Relaxed crystal structures

LaNiO2 (C2/m), relaxed in r2SCAN+U:
{"group": "C2/m", "cell": {"a": 6.66, "b": 3.893, "c": 5.906, "beta": 108.85}, "sites": [["La", "2a", 0, 0, 0], ["Ni", "2d", 0, 0.5, 0.5], ["O", "4i", 0.3856, 0, 0.1795]]}

LaNiO2 (C2/m), relaxed in r2SCANh:
{"group": "C2/m", "cell": {"a": 6.661, "b": 3.902, "c": 5.842, "beta": 108.66}, "sites": [["La", "2a", 0, 0, 0], ["Ni", "2d", 0, 0.5, 0.5], ["O", "4i", 0.3849, 0, 0.1799]]}

Ni2ScO3 (P21/m), relaxed in r2SCAN+U:
{"group": "P2_1/m", "cell": {"a": 5.264, "b": 3.13, "c": 8.455, "beta": 102.43}, "sites": [["Ni", "2e", 0.6746, 0.25, 0.495], ["Ni", "2e", 0.5346, 0.25, 0.849], ["Sc", "2e", 0.9688, 0.25, 0.1687], ["O", "2e", 0.2377, 0.25, -0.0042], ["O", "2e", 0.6596, 0.25, 0.2718], ["O", "2e", 0.8192, 0.25, 0.7203]]}

Ni9Al17O34 (C2/m), relaxed in r2SCAN+U:
{"group": "C2/m", "cell": {"a": 36.344, "b": 2.919, "c": 11.468, "beta": 103.68}, "sites": [["Ni", "2a", 0, 0, 0], ["Ni", "4i", 0.2185, 0, 0.1656], ["Ni", "4i", 0.2192, 0, 0.4197], ["Ni", "4i", 0.2189, 0, 0.9082], ["Ni", "4i", 0.2169, 0, 0.662], ["Al", "2c", 0, 0, 0.5], ["Al", "4i", 0.5534, 0, 0.4015], ["Al", "4i", 0.5532, 0, 0.6788], ["Al", "4i", 0.0777, 0, 0.1885], ["Al", "4i", 0.0779, 0, 0.9279], ["Al", "4i", 0.1338, 0, 0.4736], ["Al", "4i", 0.1337, 0, 0.7286], ["Al", "4i", 0.6578, 0, 0.2484], ["Al", "4i", 0.6583, 0, 0.9914], ["O", "4i", 0.5001, 0, 0.3916], ["O", "4i", 0.0516, 0, 0.0385], ["O", "4i", 0.0531, 0, 0.3033], ["O", "4i", 0.0529, 0, 0.7765], ["O", "4i", 0.0514, 0, 0.539], ["O", "4i", 0.6055, 0, 0.2036], ["O", "4i", 0.6058, 0, 0.9531], ["O", "4i", 0.6057, 0, 0.4531], ["O", "4i", 0.6057, 0, 0.7073], ["O", "4i", 0.1598, 0, 0.1173], ["O", "4i", 0.1584, 0, 0.3551], ["O", "4i", 0.1596, 0, 0.8833], ["O", "4i", 0.1602, 0, 0.6212], ["O", "4i", 0.7105, 0, 0.2835], ["O", "4i", 0.7127, 0, 0.0312], ["O", "4i", 0.7235, 0, 0.5467], ["O", "4i", 0.7251, 0, 0.7945]]}

Ni2TaO4 (P2/m), relaxed in r2SCAN+U:
{"group": "P2/m", "cell": {"a": 5.328, "b": 3.052, "c": 5.803, "beta": 102.19}, "sites": [["Ni", "1g", 0.5, 0, 0.5], ["Ni", "1e", 0.5, 0.5, 0], ["Ta", "1a", 0, 0, 0], ["O", "2m", 0.3628, 0, 0.1794], ["O", "2n", 0.8929, 0.5, 0.1805]]}

NiAlO2 (C222), relaxed in r2SCAN+U:
{"group": "C222", "cell": {"a": 3.815, "b": 11.296, "c": 4.525}, "sites": [["Ni", "4k", 0.25, 0.25, 0.6856], ["Al", "2a", 0, 0, 0], ["Al", "2c", 0.5, 0, 0.5], ["O", "8l", 0.25, 0.0856, 0.7494]]}

NiAl3O5 (Pmmm), relaxed in r2SCAN+U:
{"group": "Pmmm", "cell": {"a": 2.969, "b": 3.518, "c": 9.417}, "sites": [["Ni", "1g", 0, 0.5, 0.5], ["Al", "1a", 0, 0, 0], ["Al", "2t", 0.5, 0.5, 0.2052], ["O", "1e", 0, 0.5, 0], ["O", "2s", 0.5, 0, 0.1355], ["O", "2r", 0, 0.5, 0.3042]]}

NiAl3O5 (P2/m), relaxed in r2SCAN+U:
{"group": "P2/m", "cell": {"a": 6.789, "b": 5.757, "c": 9.99, "beta": 92.84}, "sites": [["Ni", "4o", 0.1812, 0.2154, 0.5126], ["Al", "2i", 0, 0.2504, 0], ["Al", "2j", 0.5, 0.2504, 0], ["Al", "2m", 0.2323, 0, 0.8076], ["Al", "2m", 0.266, 0, 0.2364], ["Al", "2n", 0.2319, 0.5, 0.8056], ["Al", "2n", 0.2658, 0.5, 0.2379], ["O", "2m", 0.047, 0, 0.128], ["O", "2m", 0.4719, 0, 0.1301], ["O", "2n", 0.0471, 0.5, 0.1287], ["O", "2n", 0.4717, 0.5, 0.131], ["O", "4o", 0.2192, 0.2484, 0.6978], ["O", "4o", 0.2462, 0.2506, 0.9425], ["O", "4o", 0.2674, 0.2492, 0.3326]]}
